Relaxed crystal structures

CuInO2 (R-3m), relaxed in r2SCAN+rVV10:
{"group": "R-3m", "cell": {"a": 3.292, "c": 17.303}, "sites": [["Cu", "3a", 0, 0, 0], ["In", "3b", 0, 0, 0.5], ["O", "6c", 0, 0, 0.1055]]}

AuInO2 (R-3m), relaxed in r2SCAN+rVV10:
{"group": "R-3m", "cell": {"a": 3.3, "c": 18.535}, "sites": [["Au", "3a", 0, 0, 0], ["In", "3b", 0, 0, 0.5], ["O", "6c", 0, 0, 0.1103]]}

In5AsP4 (I-4), relaxed in r2SCAN+rVV10:
{"group": "I-4", "cell": {"a": 9.366, "c": 5.925}, "sites": [["In", "8g", 0.2037, 0.1022, 0.2569], ["In", "2c", 0, 0.5, 0.25], ["As", "2a", 0, 0, 0], ["P", "8g", 0.4001, 0.1983, 0.0001]]}

LuInN2 (R-3m), relaxed in r2SCAN+rVV10:
{"group": "R-3m", "cell": {"a": 3.347, "c": 15.919}, "sites": [["Lu", "3a", 0, 0, 0], ["In", "3b", 0, 0, 0.5], ["N", "6c", 0, 0, 0.2507]]}

In4AsP3 (Pmn21), relaxed in r2SCAN+rVV10:
{"group": "Pmn2_1", "cell": {"a": 8.374, "b": 7.252, "c": 6.879}, "sites": [["As", "2a", 0, 0.8342, 0.5], ["P", "2a", 0, 0.1694, -0.0003], ["P", "4b", 0.2505, 0.3339, 0.4994], ["In", "2a", 0, 0.8358, 0.8826], ["In", "2a", 0, 0.1748, 0.3712], ["In", "4b", 0.2453, 0.3365, 0.871]]}

In4AsP3 (I-42m), relaxed in r2SCAN+rVV10:
{"group": "I-42m", "cell": {"a": 5.934, "c": 23.73}, "sites": [["As", "4e", 0, 0, 0.126], ["P", "4e", 0, 0, 0.3759], ["P", "4c", 0, 0.5, 0], ["P", "4d", 0, 0.5, 0.25], ["In", "8i", 0.2526, 0.2526, 0.0615], ["In", "8i", 0.243, 0.243, 0.3115]]}
